Relaxed structures from a DFT study of these cases:
- the reaction N-H* + Ru(EtCp)2 → N-Ru(EtCp)* + EtCpH (Ru(EtCp)2 = bis(ethylcyclopentadienyl)ruthenium) at a full inhibitor layer of acetic acid (bound by AcOH + NH2* → C2H3O2* + NH3; 4.3 per nm²), less one molecule per cell, on amorphous Si3N4 with 4.3 NH2 and 4.3 NH per nm²
- bis(ethylcyclopentadienyl)ruthenium adsorbed on a full inhibitor layer of acetic acid (bound by AcOH + NH2* → C2H3O2* + NH3; 4.3 per nm²), less one molecule per cell, on amorphous Si3N4 with 4.3 NH2 and 4.3 NH per nm²
- the reaction [C2H3O2]* + Ru(EtCp)2 → EtCp* + [C2H3O2]Ru(EtCp) (Ru(EtCp)2 = bis(ethylcyclopentadienyl)ruthenium) at a full inhibitor layer of acetic acid (bound by AcOH + NH2* → C2H3O2* + NH3; 4.3 per nm²), less one molecule per cell, on amorphous Si3N4 with 4.3 NH2 and 4.3 NH per nm²
- the reaction N-H* + Ru(EtCp)2 → N-Ru(EtCp)* + EtCpH (Ru(EtCp)2 = bis(ethylcyclopentadienyl)ruthenium) at a full inhibitor layer of acetic acid (bound by AcOH + NH2* → C2H3O2* + NH3; 4.3 per nm²) on amorphous Si3N4 with 4.3 NH2 and 4.3 NH per nm²
- bis(ethylcyclopentadienyl)ruthenium adsorbed on a full inhibitor layer of acetic acid (bound by AcOH + NH2* → C2H3O2* + NH3; 4.3 per nm²) on amorphous Si3N4 with 4.3 NH2 and 4.3 NH per nm²
- the reaction [C2H3O2]* + Ru(EtCp)2 → EtCp* + [C2H3O2]Ru(EtCp) (Ru(EtCp)2 = bis(ethylcyclopentadienyl)ruthenium) at a full inhibitor layer of acetic acid (bound by AcOH + NH2* → C2H3O2* + NH3; 4.3 per nm²) on amorphous Si3N4 with 4.3 NH2 and 4.3 NH per nm²

They can include metastable forms and reference structures, such as a clean host or a free molecule. Learned potentials proposed many of the starting structures, and made any amorphous part.

A slab (C24H51N41O10RuSi31), relaxed in r2SCAN+rVV10 with the first 39 atoms held:
158
Lattice="10.7284 0 0 0.5929 10.8538 0 0 0 30" pbc="T T F"
H 2.188 4.547 6
H 5.754 2.33 6.18
H 10.494 4.261 6.169
H 3.997 7.335 6.398
H 6.981 8.052 6.418
H 3.483 2.948 6.589
H 6.258 10.457 6.727
H 5.228 4.859 6.786
Si 1.007 4.577 6.898
H 1.956 8.568 7.009
H 10.335 1.802 7.178
N 3.734 6.919 7.282
Si 5.192 1.868 7.478
N 3.711 2.662 7.536
N 8.811 6.255 7.483
H 2.967 10.382 7.474
N 5.474 0.144 7.553
H 8.732 0.884 7.606
H 11.187 8.916 7.608
N 0.959 6.191 7.706
Si 7.428 7.49 7.714
N 8.138 0.096 7.828
Si 4.791 5.75 7.882
Si 2.231 7.385 7.867
N 10.335 8.554 8.019
N 1.193 3.546 8.275
Si 10.277 6.88 8.401
N 3.258 10.443 8.433
Si 10.619 2.415 8.501
N 6.178 6.616 8.522
Si 6.697 0.455 8.707
N 6.376 2.136 8.839
Si 2.889 3.427 8.774
Si 9.291 9.658 8.783
Si 8.696 4.95 8.914
N 7.897 8.588 8.904
N 9.094 3.269 8.985
N 3.942 4.813 9.137
N 2.371 7.853 9.543
Si 2.272 0.797 9.618
N 0.551 1.152 9.571
Si 3.479 9.262 9.639
Si 7.488 3.036 9.838
N 9.788 5.972 9.789
N 7.274 4.748 9.893
N 3.093 2.268 9.992
N 4.978 8.632 9.998
Si 6.627 8.931 10.022
Si 6.413 6.204 10.217
N 7.114 10.533 10.338
N 9.659 10.534 10.291
Si 3.935 5.08 10.829
N 3.426 10.563 10.812
Si 10.538 0.256 10.892
Si 1.986 7.069 11.109
N 6.984 7.618 11.124
N 5.004 6.283 11.238
N 2.317 5.332 11.312
Si 10.032 5.746 11.449
N 7.758 2.481 11.471
Si 8.45 10.297 11.482
Si 3.674 2.449 11.611
N 4.674 3.788 11.629
Si 4.746 7.951 11.634
N 0.985 9.666 11.579
N 0.402 7.032 11.744
N 10.492 4.087 11.763
N 3.06 8.005 12.135
N 4.747 1.251 12.171
Si 9.417 2.743 12.248
N 10.472 1.348 12.282
Si 1.409 4.222 12.321
N 9.005 8.824 12.282
Si 4.365 10.709 12.284
Si 10.671 8.555 12.408
Si 6.445 1.681 12.511
N 2.212 2.704 12.538
H 5.066 4.08 12.518
N 8.733 6.03 12.53
Si 7.956 7.516 12.507
N 5.214 9.276 12.664
N 7.329 0.277 12.845
Si 2.145 9.369 12.84
Si 1.282 1.401 13.206
H 8.47 5.317 13.199
H 6.016 9.373 13.268
N 2.917 10.851 13.311
H 7.679 0.084 13.774
O 9.034 3.212 13.79
N 0.865 8.82 13.846
O 6.27 2.626 13.89
O 1.169 4.844 13.857
H 3.576 5.98 13.939
O 7.178 7.8 13.958
H 3.802 4.265 14.329
O 6.5 5.747 14.543
C 3.402 5.213 14.697
H 0.896 8.302 14.715
O 0.769 1.774 14.75
C 6.593 6.926 14.803
C 1.939 5.04 14.945
O 5.526 0.825 15.028
C 5.811 1.997 15.02
C 8.869 2.708 15.031
O 8.64 1.547 15.261
H 9.945 6.928 15.343
H 9.523 9.614 15.545
O 2.82 2.193 15.56
H 3.91 5.466 15.622
C 1.645 2.005 15.758
H 8.218 4.55 15.838
H 2.804 7.672 15.757
H 5.493 8.458 15.793
H 5.912 3.934 15.946
H 9.954 4.289 15.936
C 8.983 3.798 16.043
O 1.423 5.077 16.035
C 6.113 7.595 16.046
C 5.744 2.894 16.211
C 9.743 7.488 16.246
H 2.387 10.274 16.221
C 9.51 8.898 16.353
H 6.982 7.979 16.586
H 4.773 2.754 16.681
H 5.562 6.898 16.671
C 2.572 8.109 16.716
H 6.512 2.558 16.91
H 8.858 3.403 17.049
C 2.349 9.496 16.968
H 0.155 1.332 17.147
C 0.996 2.024 17.103
H 0.636 3.039 17.279
H 6.942 10.694 17.281
Ru 0.556 8.365 17.513
C 9.654 6.927 17.558
H 8.717 0.479 17.658
C 9.274 9.214 17.73
H 9.798 5.889 17.811
H 1.743 1.791 17.857
C 2.462 7.407 17.954
H 2.555 6.339 18.081
C 8.872 10.545 18.276
C 7.348 10.706 18.294
C 2.099 9.647 18.367
C 9.361 7.989 18.468
H 6.467 0.797 18.76
H 6.877 9.898 18.861
H 1.898 10.571 18.887
C 2.164 8.355 18.984
H 9.273 10.655 19.288
H 9.225 7.891 19.535
C 2.059 8.068 20.446
H 1.651 7.063 20.587
H 4.133 7.48 20.71
H 1.348 8.763 20.902
H 3.826 9.185 21.033
C 3.416 8.18 21.144
H 3.331 7.963 22.211

A slab (C24H51N41O10RuSi31), relaxed in r2SCAN+rVV10 with the first 39 atoms held:
158
Lattice="10.7284 0 0 0.5929 10.8538 0 0 0 30" pbc="T T F"
H 2.188 4.547 6
H 5.754 2.33 6.18
H 10.494 4.261 6.169
H 3.997 7.335 6.398
H 6.981 8.052 6.418
H 3.483 2.948 6.589
H 6.258 10.457 6.727
H 5.228 4.859 6.786
Si 1.007 4.577 6.898
H 1.956 8.568 7.009
H 10.335 1.802 7.178
N 3.734 6.919 7.282
Si 5.192 1.868 7.478
N 3.711 2.662 7.536
N 8.811 6.255 7.483
H 2.967 10.382 7.474
N 5.474 0.144 7.553
H 8.732 0.884 7.606
H 11.187 8.916 7.608
N 0.959 6.191 7.706
Si 7.428 7.49 7.714
N 8.138 0.096 7.828
Si 4.791 5.75 7.882
Si 2.231 7.385 7.867
N 10.335 8.554 8.019
N 1.193 3.546 8.275
Si 10.277 6.88 8.401
N 3.258 10.443 8.433
Si 10.619 2.415 8.501
N 6.178 6.616 8.522
Si 6.697 0.455 8.707
N 6.376 2.136 8.839
Si 2.889 3.427 8.774
Si 9.291 9.658 8.783
Si 8.696 4.95 8.914
N 7.897 8.588 8.904
N 9.094 3.269 8.985
N 3.942 4.813 9.137
N 2.371 7.853 9.543
Si 2.261 0.794 9.616
N 0.539 1.147 9.576
Si 3.481 9.259 9.633
Si 7.489 3.038 9.84
N 9.797 5.962 9.793
N 7.272 4.747 9.887
N 3.081 2.264 9.988
N 4.976 8.629 10.001
Si 6.628 8.924 10.025
Si 6.417 6.203 10.215
N 7.107 10.53 10.34
N 9.648 10.519 10.307
Si 3.933 5.087 10.832
N 3.414 10.556 10.806
Si 10.522 0.261 10.903
Si 1.973 7.065 11.103
N 7.021 7.603 11.094
N 5.009 6.288 11.239
N 2.3 5.333 11.271
N 7.764 2.497 11.479
Si 10.031 5.748 11.46
Si 8.431 10.291 11.5
Si 3.667 2.456 11.6
N 4.664 3.796 11.639
Si 4.718 7.946 11.632
N 0.964 9.679 11.613
N 10.506 4.102 11.823
N 0.392 7.043 11.753
N 4.746 1.258 12.142
N 3.042 8 12.133
N 10.468 1.356 12.292
Si 9.419 2.755 12.272
Si 1.439 4.235 12.33
N 8.987 8.829 12.337
Si 4.372 10.712 12.257
Si 10.658 8.557 12.432
Si 6.437 1.697 12.498
N 2.218 2.7 12.547
N 8.727 6.022 12.531
Si 7.941 7.503 12.506
H 4.897 4.109 12.58
N 5.224 9.282 12.623
Si 2.148 9.365 12.837
N 7.298 0.284 12.853
Si 1.284 1.397 13.209
H 8.496 5.347 13.252
N 2.927 10.85 13.296
H 5.921 9.309 13.35
H 7.726 0.161 13.763
O 9.027 3.193 13.825
O 6.243 2.63 13.888
O 1.327 4.926 13.871
O 7.035 7.702 13.891
N 0.879 8.805 13.876
O 3.544 5.134 14.165
C 2.415 5.225 14.6
H 0.964 8.153 14.643
O 0.846 1.852 14.734
O 6.822 5.629 14.72
C 6.516 6.795 14.747
O 5.253 0.927 14.984
C 5.599 2.087 14.953
C 8.893 2.602 15.031
H 4.603 7.589 15.104
O 8.705 1.419 15.179
H 9.784 6.956 15.472
H 9.604 9.664 15.574
H 2.932 0.327 15.745
C 5.523 7.419 15.672
H 5.459 4.077 15.751
C 1.325 1.7 15.994
H 9.911 4.164 16.03
H 8.154 4.321 15.988
C 2.073 5.632 15.994
H 1.253 6.352 16.022
H 5.887 8.382 16.029
H 1.956 10.428 16.001
C 5.393 3.045 16.081
C 8.974 3.613 16.124
C 9.263 7.541 16.218
C 2 0.406 16.308
C 9.146 8.966 16.26
H 1.719 4.739 16.517
H 2.95 6.03 16.497
H 5.316 6.748 16.502
H 4.435 2.83 16.555
O 1.16 2.586 16.795
H 6.176 2.85 16.82
H 6.468 0.129 17.038
H 8.926 3.131 17.097
C 8.511 7.006 17.311
H 2.206 0.367 17.374
H 2.221 8.498 17.427
C 8.32 9.322 17.375
H 8.097 0.545 17.499
H 8.397 5.962 17.555
C 7.874 10.708 17.722
C 7.934 8.101 18.022
Ru 10.099 8.262 18.1
C 1.543 8.433 18.264
H 1.403 6.225 18.648
H 1.041 10.58 18.694
C 1.115 7.232 18.911
H 7.312 8.022 18.901
C 0.931 9.535 18.94
C 6.812 0.021 19.16
H 6.529 1.057 19.357
H 6.534 10.253 19.375
H 8.194 10.599 19.862
C 10.962 7.579 19.983
C 10.862 9.007 20
H 10.142 5.681 20.462
H 10.279 9.584 20.701
C 10.348 6.633 20.962
H 9.384 7.029 21.291
H 1.481 5.973 21.868
C 0.523 6.398 22.175
H 0.728 7.338 22.691
H 10.787 5.713 22.886

A slab (C24H51N41O10RuSi31), relaxed in r2SCAN+rVV10 with the first 39 atoms held:
158
Lattice="10.7284 0 0 0.5929 10.8538 0 0 0 30" pbc="T T F"
H 2.188 4.547 6
H 5.754 2.33 6.18
H 10.494 4.261 6.169
H 3.997 7.335 6.398
H 6.981 8.052 6.417
H 3.483 2.948 6.589
H 6.258 10.457 6.727
H 5.228 4.859 6.786
Si 1.007 4.577 6.898
H 1.956 8.568 7.009
H 10.335 1.802 7.178
N 3.734 6.919 7.282
Si 5.192 1.868 7.478
N 3.711 2.662 7.536
N 8.811 6.255 7.483
H 2.967 10.382 7.474
N 5.474 0.144 7.553
H 8.732 0.884 7.606
H 11.187 8.916 7.608
N 0.959 6.191 7.706
Si 7.428 7.49 7.714
N 8.138 0.096 7.828
Si 4.791 5.75 7.882
Si 2.231 7.385 7.867
N 10.335 8.554 8.019
N 1.193 3.546 8.275
Si 10.277 6.88 8.401
N 3.258 10.443 8.433
Si 10.619 2.415 8.501
N 6.178 6.616 8.522
Si 6.697 0.455 8.707
N 6.376 2.136 8.839
Si 2.889 3.427 8.774
Si 9.291 9.658 8.783
Si 8.696 4.95 8.914
N 7.897 8.588 8.904
N 9.094 3.269 8.985
N 3.942 4.813 9.137
N 2.371 7.853 9.543
Si 2.273 0.797 9.618
N 0.552 1.152 9.571
Si 3.479 9.262 9.639
Si 7.488 3.036 9.838
N 9.788 5.972 9.789
N 7.274 4.748 9.894
N 3.093 2.268 9.993
N 4.978 8.631 9.998
Si 6.627 8.931 10.022
Si 6.413 6.204 10.217
N 7.114 10.534 10.338
N 9.659 10.535 10.291
Si 3.935 5.08 10.829
N 3.426 10.563 10.812
Si 10.538 0.256 10.891
Si 1.987 7.069 11.109
N 6.983 7.618 11.124
N 5.004 6.283 11.238
N 2.317 5.331 11.313
Si 10.032 5.746 11.449
N 7.759 2.481 11.471
Si 8.45 10.298 11.481
Si 3.674 2.449 11.612
N 4.674 3.788 11.629
Si 4.747 7.951 11.634
N 0.985 9.666 11.576
N 0.402 7.033 11.744
N 10.492 4.087 11.763
N 3.061 8.005 12.135
N 4.748 1.251 12.173
Si 9.418 2.743 12.248
N 10.472 1.348 12.282
Si 1.409 4.221 12.322
N 9.005 8.825 12.28
Si 4.365 10.709 12.284
Si 10.671 8.556 12.406
Si 6.446 1.681 12.512
N 2.212 2.704 12.54
H 5.065 4.079 12.519
N 8.733 6.031 12.53
Si 7.956 7.517 12.506
N 5.215 9.276 12.663
N 7.33 0.278 12.845
Si 2.145 9.369 12.839
Si 1.282 1.4 13.207
H 8.469 5.318 13.198
H 6.019 9.374 13.266
N 2.918 10.85 13.311
H 7.672 0.078 13.775
O 9.034 3.213 13.79
N 0.864 8.822 13.844
O 6.27 2.629 13.889
O 1.17 4.842 13.859
H 3.578 5.962 13.933
O 7.179 7.803 13.957
H 3.806 4.251 14.341
O 6.505 5.75 14.547
C 3.404 5.202 14.699
H 0.892 8.31 14.716
O 0.769 1.771 14.751
C 6.597 6.93 14.805
C 1.942 5.027 14.948
O 5.544 0.825 15.032
C 5.818 1.999 15.021
C 8.87 2.713 15.032
O 8.641 1.552 15.264
H 9.947 6.914 15.343
H 9.537 9.603 15.531
O 2.819 2.176 15.567
H 3.912 5.465 15.622
H 2.809 7.686 15.708
C 1.644 1.991 15.763
H 8.22 4.558 15.832
H 5.467 8.44 15.789
H 5.918 3.938 15.946
H 9.956 4.294 15.935
C 8.983 3.806 16.042
O 1.428 5.049 16.04
C 6.118 7.601 16.046
C 5.745 2.898 16.21
C 9.751 7.481 16.244
H 2.412 10.28 16.226
C 9.527 8.891 16.344
H 6.981 8.021 16.569
H 4.768 2.763 16.671
H 5.595 6.898 16.688
C 2.588 8.105 16.678
H 6.503 2.56 16.918
H 8.854 3.414 17.048
C 2.376 9.488 16.958
C 0.991 2.005 17.105
H 0.166 1.294 17.15
H 0.604 3.012 17.272
H 6.968 10.7 17.286
Ru 0.58 8.356 17.497
H 8.745 0.483 17.633
C 9.669 6.928 17.56
C 9.304 9.218 17.72
H 9.81 5.89 17.817
H 1.74 1.796 17.865
C 2.488 7.379 17.902
H 2.572 6.308 17.996
C 8.908 10.553 18.261
C 7.385 10.713 18.295
C 2.141 9.612 18.361
C 9.389 7.997 18.465
H 6.508 0.806 18.761
H 6.919 9.907 18.867
H 1.95 10.527 18.9
C 2.209 8.309 18.953
H 9.319 10.672 19.268
H 9.254 7.908 19.533
H 0.574 6.467 20.246
H 2.219 5.839 20.329
C 2.084 8.006 20.413
C 1.55 6.611 20.713
H 3.07 8.124 20.881
H 1.438 8.76 20.872
H 1.448 6.456 21.788

A slab (C10H33N41O10Si31), relaxed in r2SCAN+rVV10 with the first 39 atoms held:
125
Lattice="10.7284 0 0 0.5929 10.8538 0 0 0 25" pbc="T T F"
H 2.188 4.547 6
H 5.754 2.33 6.18
H 10.494 4.261 6.169
H 3.997 7.335 6.398
H 6.981 8.052 6.418
H 3.483 2.948 6.589
H 6.258 10.457 6.727
H 5.228 4.859 6.786
Si 1.007 4.577 6.898
H 1.956 8.568 7.009
H 10.335 1.802 7.179
N 3.734 6.919 7.282
Si 5.192 1.868 7.478
N 3.711 2.662 7.536
N 8.811 6.255 7.483
H 2.967 10.382 7.474
N 5.474 0.144 7.553
H 8.732 0.884 7.606
H 11.187 8.916 7.608
N 0.959 6.191 7.706
Si 7.428 7.49 7.714
N 8.138 0.096 7.828
Si 4.791 5.75 7.882
Si 2.231 7.385 7.867
N 10.335 8.554 8.019
N 1.193 3.546 8.275
Si 10.277 6.88 8.401
N 3.258 10.443 8.433
Si 10.619 2.415 8.501
N 6.178 6.616 8.522
Si 6.697 0.455 8.707
N 6.376 2.136 8.839
Si 2.889 3.427 8.774
Si 9.291 9.658 8.783
Si 8.696 4.95 8.914
N 7.897 8.588 8.904
N 9.094 3.269 8.985
N 3.942 4.813 9.137
N 2.371 7.853 9.543
Si 2.266 0.795 9.617
N 0.546 1.147 9.568
Si 3.478 9.262 9.639
Si 7.489 3.037 9.839
N 9.788 5.969 9.789
N 7.271 4.747 9.887
N 3.082 2.268 9.993
N 4.977 8.629 9.996
Si 6.627 8.931 10.02
Si 6.417 6.204 10.217
N 7.112 10.532 10.339
N 9.657 10.525 10.295
Si 3.939 5.081 10.828
N 3.416 10.561 10.811
Si 10.531 0.259 10.895
Si 1.987 7.069 11.108
N 6.993 7.618 11.117
N 5.011 6.281 11.246
N 2.321 5.332 11.308
Si 10.036 5.746 11.45
N 7.759 2.489 11.473
Si 8.447 10.293 11.489
Si 3.667 2.446 11.609
N 4.67 3.784 11.625
Si 4.744 7.953 11.633
N 0.976 9.683 11.617
N 0.401 7.038 11.736
N 10.503 4.094 11.783
N 3.06 8.005 12.136
N 4.744 1.249 12.16
N 10.464 1.36 12.271
Si 9.415 2.756 12.255
Si 1.422 4.231 12.337
N 9.007 8.824 12.294
Si 4.359 10.708 12.281
Si 10.673 8.551 12.424
Si 6.44 1.684 12.506
H 5.042 4.064 12.526
N 8.717 6.015 12.513
Si 7.961 7.51 12.501
N 2.217 2.704 12.557
N 5.212 9.278 12.66
N 7.311 0.271 12.85
Si 2.143 9.358 12.863
Si 1.269 1.396 13.2
H 6.033 9.39 13.236
H 8.569 5.373 13.283
N 2.919 10.851 13.317
H 7.727 0.139 13.764
O 9.05 3.209 13.808
O 1.22 4.932 13.84
H 3.913 5.771 13.813
O 6.267 2.635 13.88
O 7.139 7.78 13.927
N 0.877 8.766 13.875
H 3.636 4.123 14.434
C 3.493 5.184 14.637
H 0.98 8.054 14.589
O 0.74 1.712 14.728
C 2.036 5.499 14.752
O 6.816 5.759 14.84
C 6.638 6.954 14.865
O 5.429 0.87 15.011
C 5.773 2.026 15.007
C 8.941 2.678 15.046
O 8.6 1.542 15.258
H 4.935 8.073 15.42
H 3.999 5.457 15.558
O 1.567 6.225 15.595
C 1.488 1.793 15.864
H 10.237 4.141 15.897
C 5.852 7.704 15.891
O 2.438 2.525 15.954
H 6.025 3.939 15.96
H 8.527 4.51 16.012
C 9.256 3.7 16.09
C 5.734 2.921 16.2
H 6.403 8.585 16.221
H 4.726 2.886 16.616
H 1.772 10.716 16.626
H 5.601 7.058 16.728
C 0.962 0.891 16.928
H 6.416 2.5 16.942
H 10.604 0.972 16.983
H 9.215 3.257 17.082
H 1.434 1.106 17.882

A slab (C17H41N41O10RuSi31), relaxed in r2SCAN+rVV10 with the first 39 atoms held:
141
Lattice="10.7284 0 0 0.5929 10.8538 0 0 0 30" pbc="T T F"
H 2.188 4.547 6
H 5.754 2.33 6.18
H 10.494 4.261 6.169
H 3.997 7.335 6.398
H 6.981 8.052 6.417
H 3.483 2.948 6.589
H 6.258 10.457 6.727
H 5.228 4.859 6.786
Si 1.007 4.577 6.898
H 1.956 8.568 7.009
H 10.335 1.802 7.178
N 3.734 6.919 7.282
Si 5.192 1.868 7.478
N 3.711 2.662 7.536
N 8.811 6.255 7.483
H 2.967 10.382 7.474
N 5.474 0.144 7.553
H 8.732 0.884 7.606
H 11.187 8.916 7.608
N 0.959 6.191 7.706
Si 7.428 7.49 7.714
N 8.138 0.096 7.828
Si 4.791 5.75 7.882
Si 2.231 7.385 7.867
N 10.335 8.554 8.019
N 1.193 3.546 8.275
Si 10.277 6.88 8.401
N 3.258 10.443 8.433
Si 10.619 2.415 8.501
N 6.178 6.616 8.522
Si 6.697 0.455 8.707
N 6.376 2.136 8.839
Si 2.889 3.427 8.774
Si 9.291 9.658 8.783
Si 8.696 4.95 8.914
N 7.897 8.588 8.904
N 9.094 3.269 8.985
N 3.942 4.813 9.137
N 2.371 7.853 9.543
Si 2.273 0.8 9.616
N 0.552 1.157 9.579
Si 3.474 9.266 9.646
Si 7.486 3.036 9.835
N 9.785 5.977 9.786
N 7.274 4.749 9.896
N 3.107 2.266 9.985
N 4.98 8.641 9.995
Si 6.628 8.934 10.021
Si 6.412 6.207 10.219
N 7.121 10.533 10.345
N 9.664 10.53 10.289
Si 3.937 5.079 10.831
N 3.42 10.573 10.813
Si 10.547 0.236 10.894
Si 1.986 7.086 11.113
N 6.979 7.625 11.134
N 4.998 6.29 11.229
N 2.321 5.337 11.324
Si 10.034 5.744 11.441
N 7.753 2.466 11.465
Si 8.465 10.286 11.485
Si 3.678 2.442 11.607
N 4.667 3.79 11.648
Si 4.745 7.96 11.631
N 0.989 9.65 11.579
N 10.487 4.069 11.718
N 0.406 7.019 11.756
N 3.064 8.024 12.13
N 4.742 1.24 12.184
Si 9.413 2.736 12.224
N 10.459 1.336 12.291
Si 1.402 4.196 12.272
N 9.021 8.817 12.292
Si 4.341 10.702 12.292
Si 6.442 1.669 12.511
N 2.198 2.687 12.499
N 8.726 6.017 12.515
Si 7.97 7.513 12.506
Si 10.693 8.543 12.465
H 5.023 4.084 12.554
N 5.202 9.272 12.692
N 7.33 0.267 12.851
Si 2.113 9.362 12.891
H 6.106 9.457 13.104
Si 1.276 1.399 13.195
H 8.49 5.302 13.189
N 2.311 -0.001 13.327
O 9.017 3.277 13.744
H 7.654 0.044 13.781
O 1.133 4.76 13.839
H 3.432 6.239 13.833
O 6.275 2.621 13.89
N 0.887 8.761 13.896
O 7.214 7.808 13.975
O 6.153 5.877 14.379
C 1.537 5.734 14.625
O 0.785 1.872 14.728
C 6.373 7.031 14.675
C 2.999 5.921 14.784
C 5.813 2.019 15.029
C 8.827 2.908 15.018
O 5.572 0.838 15.082
H 3.456 4.965 15.056
O 0.681 6.369 15.242
O 8.659 1.768 15.373
H 4.981 8.432 15.398
O 2.831 2.451 15.452
H 3.191 6.682 15.536
H 7.944 4.717 15.643
C 1.648 2.331 15.656
H 9.696 4.73 15.715
C 5.751 7.773 15.814
H 5.689 3.997 15.864
C 8.816 4.114 15.907
Ru 0.756 8.36 15.898
H 10.281 0.256 16.025
C 5.694 2.958 16.185
H 8.522 9.625 16.226
H 6.482 8.418 16.297
H 5.302 7.081 16.522
H 2.71 10.316 16.485
H 4.787 2.712 16.73
C 11.2 10.298 16.654
H 6.551 2.779 16.837
C 1.811 9.864 16.884
C 0.99 2.707 16.95
H 0.89 3.796 16.976
H 8.759 3.824 16.953
H 10.736 2.257 17.06
C 8.828 9.443 17.261
C 10.318 9.367 17.313
H 8.411 8.475 17.558
C 1.756 8.687 17.732
H 8.086 0.669 17.824
H 1.641 2.414 17.772
C 11.12 8.415 18.032
H 2.609 8.126 18.085
H 7.184 10.616 18.056
C 8.271 10.562 18.144
H 10.743 7.594 18.624
H 8.53 10.406 19.193

A slab (C22H50N42O8RuSi31), relaxed in r2SCAN+rVV10 with the first 39 atoms held:
154
Lattice="10.7284 0 0 0.5929 10.8538 0 0 0 30" pbc="T T F"
H 2.188 4.547 6
H 5.754 2.33 6.18
H 10.494 4.261 6.169
H 3.997 7.335 6.398
H 6.981 8.052 6.417
H 3.483 2.948 6.589
H 6.258 10.457 6.727
H 5.228 4.859 6.786
Si 1.007 4.577 6.898
H 1.956 8.568 7.009
H 10.335 1.802 7.178
N 3.734 6.919 7.282
Si 5.192 1.868 7.478
N 3.711 2.662 7.536
N 8.811 6.255 7.483
H 2.967 10.382 7.474
N 5.474 0.144 7.553
H 8.732 0.884 7.606
H 11.187 8.916 7.608
N 0.959 6.191 7.706
Si 7.428 7.49 7.714
N 8.138 0.096 7.828
Si 4.791 5.75 7.882
Si 2.231 7.385 7.867
N 10.335 8.554 8.019
N 1.193 3.546 8.275
Si 10.277 6.88 8.401
N 3.258 10.443 8.433
Si 10.619 2.415 8.501
N 6.178 6.616 8.522
Si 6.697 0.455 8.707
N 6.376 2.136 8.839
Si 2.889 3.427 8.774
Si 9.291 9.658 8.783
Si 8.696 4.95 8.914
N 7.897 8.588 8.904
N 9.094 3.269 8.985
N 3.942 4.813 9.137
N 2.371 7.853 9.543
Si 2.257 0.796 9.616
N 0.537 1.145 9.573
Si 3.475 9.263 9.636
Si 7.489 3.032 9.842
N 9.803 5.959 9.785
N 7.274 4.742 9.891
N 3.088 2.26 9.987
N 4.973 8.641 10.018
Si 6.631 8.92 10.027
Si 6.421 6.201 10.212
N 7.105 10.528 10.337
N 9.647 10.518 10.314
Si 3.939 5.086 10.832
N 3.401 10.559 10.814
Si 10.517 0.275 10.911
Si 1.969 7.067 11.107
N 7.039 7.593 11.074
N 5.013 6.291 11.241
N 2.31 5.34 11.279
Si 10.038 5.748 11.449
N 7.75 2.465 11.473
Si 8.429 10.309 11.501
Si 3.667 2.45 11.604
N 4.668 3.789 11.634
Si 4.702 7.946 11.631
N 0.948 9.689 11.632
N 11.112 7.053 11.746
N 10.534 4.112 11.809
N 3.034 7.998 12.144
N 4.738 1.252 12.176
N 10.464 1.374 12.285
Si 9.405 2.795 12.315
Si 1.451 4.228 12.319
Si 4.356 10.71 12.267
Si 10.638 8.559 12.44
N 8.955 8.839 12.373
Si 6.437 1.699 12.492
N 2.22 2.688 12.541
N 8.729 6.021 12.507
Si 7.924 7.487 12.5
H 4.892 4.097 12.58
N 5.257 9.289 12.603
Si 2.133 9.364 12.849
N 7.386 0.351 12.879
Si 1.268 1.406 13.214
H 8.495 5.322 13.206
N 2.917 10.843 13.326
H 5.632 9.186 13.535
H 7.789 10.654 13.704
O 6.24 2.652 13.876
N 8.991 3.256 13.897
O 1.363 4.851 13.897
O 6.965 7.601 13.868
N 0.874 8.777 13.88
H 8.046 3.328 14.237
O 3.586 4.944 14.189
H 9.635 3.831 14.42
H 9.333 0.585 14.51
H 0.973 8.121 14.641
O 0.902 1.914 14.747
C 2.468 4.917 14.665
O 6.943 5.522 14.737
C 6.528 6.651 14.733
H 10.448 6.521 14.934
C 5.813 2.059 15.023
H 4.516 7.177 15.049
O 5.608 0.868 15.097
C 9.789 0.534 15.499
H 9.116 8.819 15.498
H 10.96 10.46 15.524
C 5.448 7.181 15.624
C 10.692 1.699 15.701
H 5.035 3.861 15.805
C 9.801 6.703 15.779
H 5.66 8.203 15.936
C 5.659 3.032 16.141
C 2.165 4.936 16.12
C 9.083 7.905 16.071
H 9.028 0.523 16.274
H 6.634 3.464 16.38
H 1.629 4.019 16.383
H 1.492 5.762 16.362
H 5.326 6.528 16.485
O 10.665 2.431 16.662
H 3.085 5.021 16.694
H 9.853 4.725 16.824
C 9.465 5.733 16.77
H 5.238 2.531 17.008
C 8.295 7.662 17.241
H 2.527 7.865 17.181
C 8.528 6.317 17.678
Ru 10.393 7.464 17.746
H 7.633 8.369 17.721
H 1.057 10.056 17.711
C 1.786 7.955 17.962
C 1.008 9.119 18.245
H 8.869 10.451 18.32
H 6.858 5.28 18.457
H 8.766 3.665 18.608
H 9.599 0.677 18.764
C 7.84 5.624 18.811
C 1.432 6.947 18.911
H 1.843 5.951 18.97
C 8.812 0.035 19.164
C 8.613 4.434 19.368
C 10.895 8.843 19.37
H 7.637 6.35 19.604
H 8.12 0.672 19.717
H 9.599 4.746 19.718
C 0.436 7.497 19.776
C 9.969 9.795 20.061
H 8.078 3.98 20.202
H 9.153 9.22 20.51
H 10.694 6.99 20.606
H 10.51 10.256 20.897
